Relaxed structures: amorphous Sn57Ga33Zn10 oxide

A learned potential made each cell by melting and quenching, and DFT then relaxed it at 0 K.

A cell of the glass, with its volume free (Ga12O63Sn21Zn3), relaxed in r2SCAN+rVV10:
99
Lattice="10.6158 0 0 0 10.6158 0 0 0 10.6158" pbc="T T T"
O 2.487 0.399 0.044
Ga 6.993 1.321 0.036
Ga 7.508 4.271 0.076
Sn 4.328 4.444 0.189
O 3.374 8.22 0.17
O 2.572 5.529 0.422
O 8.033 10.343 0.571
O 8.291 2.668 0.942
Ga 10.095 3.237 0.884
Ga 9.555 6.546 0.927
Ga 2.533 1.968 1.106
O 7.85 5.647 1.268
O 5.136 5.977 1.329
O 5.878 8.622 1.495
O 1.125 2.981 1.705
O 6.138 1.075 1.823
O 10.391 5.073 1.764
Sn 9.759 9.867 1.764
O 3.698 3.612 1.919
Sn 4.057 7.594 2.027
O 9.556 7.947 2.096
Sn 1.713 4.932 2.152
O 9.953 1.062 2.536
O 6.418 3.611 2.571
O 3.274 1.187 2.665
Zn 7.848 2.106 2.713
Sn 6.654 5.549 2.832
O 2.217 6.92 2.75
Sn 4.911 2.394 2.993
O 1.032 9.499 3.114
Sn 6.161 9.919 3.138
O 4.11 9.226 3.274
O 8.229 9.922 3.266
O 7.12 7.335 3.58
O 4.713 6.243 3.888
O 2.078 4.345 3.963
Sn 2.551 10.496 4.017
Ga 1.175 7.861 4.15
O 5.873 1.063 4.249
Ga 9.833 0.9 4.409
O 8.71 2.396 4.37
O 7.279 5.12 4.727
O 4.45 3.198 4.794
Sn 8.508 8.505 4.753
O 1.003 1.221 4.93
O 10.174 7.458 4.909
O 6.489 9.128 5.011
Sn 3.554 5.019 5.143
Zn 1.103 3.134 5.151
Sn 5.976 7.043 5.337
O 1.928 9.136 5.529
O 10.375 4.504 5.604
O 2.131 6.615 5.584
O 3.495 0.561 5.681
Sn 8.422 3.84 5.688
O 9.123 10.321 5.725
Sn 5.133 1.64 6.047
O 5.123 5.446 6.43
O 7.645 7.349 6.4
O 4.592 8.067 6.362
O 2.334 4.136 6.492
O 6.731 2.921 6.586
Zn 1.694 0.282 6.694
O 9.45 2.151 6.904
Sn 0.708 5.791 6.888
Ga 2.822 8.162 6.879
O 6.233 0.229 7.101
Sn 8.22 0.576 7.409
O 8.527 4.696 7.52
Ga 5.396 9.252 7.565
O 4.413 2.564 7.694
O 9.94 7.044 7.785
Sn 5.698 4.133 7.911
O 1.631 1.65 8.025
O 2.044 7.011 8.129
Sn 7.967 6.612 8.217
O 3.628 9.511 8.186
O 0.81 9.848 8.162
Sn 2.585 3.347 8.335
O 0.755 4.398 8.418
O 8.481 9.558 8.5
Sn 9.658 3.231 8.585
O 6.25 8.016 8.698
O 4.01 4.893 8.85
O 7.897 1.821 9.014
Sn 10.19 8.61 9.114
O 6.707 5.352 9.167
Ga 0.981 0.603 9.506
O 5.613 10.475 9.95
O 10.597 2.126 10.004
Ga 2.157 6.988 9.983
Ga 3.808 9.925 9.992
O 9.278 4.477 10.092
O 8.484 7.504 10.053
O 3.084 2.906 10.21
O 5.953 3.244 10.317
O 0.391 7.214 10.377
Sn 6.945 8.917 10.356
O 0.026 9.94 10.594

A cell of the glass, with its volume free (Ga12O63Sn21Zn3), relaxed in r2SCAN+rVV10:
99
Lattice="10.6586 0 0 0 10.6586 0 0 0 10.6586" pbc="T T T"
O 6.039 10.49 0.136
O 2.286 6.823 0.283
Zn 4.49 9.233 0.313
Ga 4.786 3.61 0.445
O 1.624 0.816 0.544
Sn 7.639 3.431 0.531
O 5.246 7.411 0.739
O 6.224 4.779 0.992
O 8.461 8.824 0.954
Sn 7.853 0.135 1.092
Sn 10.626 2.301 1.369
O 9.379 3.907 1.355
O 9.945 0.374 1.532
Sn 2.132 5.25 1.472
O 1.818 3.221 1.552
Sn 0.992 9.81 1.562
O 3.037 9.344 1.691
Sn 3.231 1.483 1.781
O 7.234 1.899 2.101
O 4.462 3.01 2.252
Sn 5.928 6.333 2.283
O 8.034 6.485 2.331
O 3.884 5.51 2.446
O 4.77 0.438 2.715
Zn 9.518 5.091 2.909
O 0.788 5.604 2.894
Sn 8.634 8.321 2.879
O 0.011 8.611 2.925
O 7.591 10.097 3.034
O 1.909 0.602 3.065
O 10.461 2.522 3.382
O 5.487 7.947 3.55
Sn 4.039 9.42 3.529
Sn 6.503 1.085 3.844
O 6.154 5.074 3.874
Sn 4.403 4.069 3.961
Ga 1.317 1.94 4.293
O 3.057 2.591 4.624
O 8.807 4.387 4.579
Ga 0.878 8.26 4.563
O 2.599 8.691 4.571
O 8.2 7.71 4.722
Zn 1.365 5.241 4.836
O 5.594 2.59 4.891
O 5.555 10.181 4.973
O 3.378 5.477 5.051
O 7.914 1.637 5.335
Sn 9.66 2.764 5.44
Ga 7.361 5.137 5.409
O 0.296 6.745 5.409
Sn 6.335 8.365 5.464
O 0.234 1.107 5.568
O 0.869 3.578 5.588
O 10.415 9.241 5.747
O 6.181 6.438 6.139
O 2.705 0.353 6.406
Sn 9.469 7.636 6.533
O 4.471 8.15 6.469
Sn 3.208 2.339 6.643
Ga 6.596 2.297 6.636
Ga 0.876 10.409 6.699
Sn 4.227 6.111 6.785
O 6.82 4.11 6.929
O 8.622 5.883 6.908
O 7.732 8.808 6.881
O 3.8 4.172 7.311
O 4.943 1.751 7.398
O 9.523 2.88 7.545
O 1.744 8.87 7.573
Sn 3.633 9.534 7.661
O 2.623 6.288 8.047
O 7.277 1.252 8.065
O 2.046 2.672 8.274
Sn 7.232 5.645 8.349
O 5.525 9.912 8.295
O 0.296 0.349 8.381
O 10.214 7.564 8.479
O 5.298 6.083 8.634
Ga 7.096 9.103 8.583
Sn 9.159 1.203 8.72
Ga 2.471 4.476 8.707
Ga 10.114 4.006 8.954
O 3.312 0.265 9.073
Sn 1.494 7.589 9.165
Sn 5.374 1.116 9.287
O 7.634 7.452 9.324
O 8.573 9.972 9.338
Ga 1.692 1.214 9.368
O 0.814 5.098 9.378
O 3.574 8.311 9.427
O 8.407 4.56 9.574
O 10.657 2.435 9.945
O 6.108 2.962 9.907
Ga 9.3 8.341 9.972
Ga 4.178 6.612 10.094
O 3.523 4.744 10.344
O 8.362 1.656 10.523
O 0.434 8.725 10.59
O 3.966 1.957 10.65
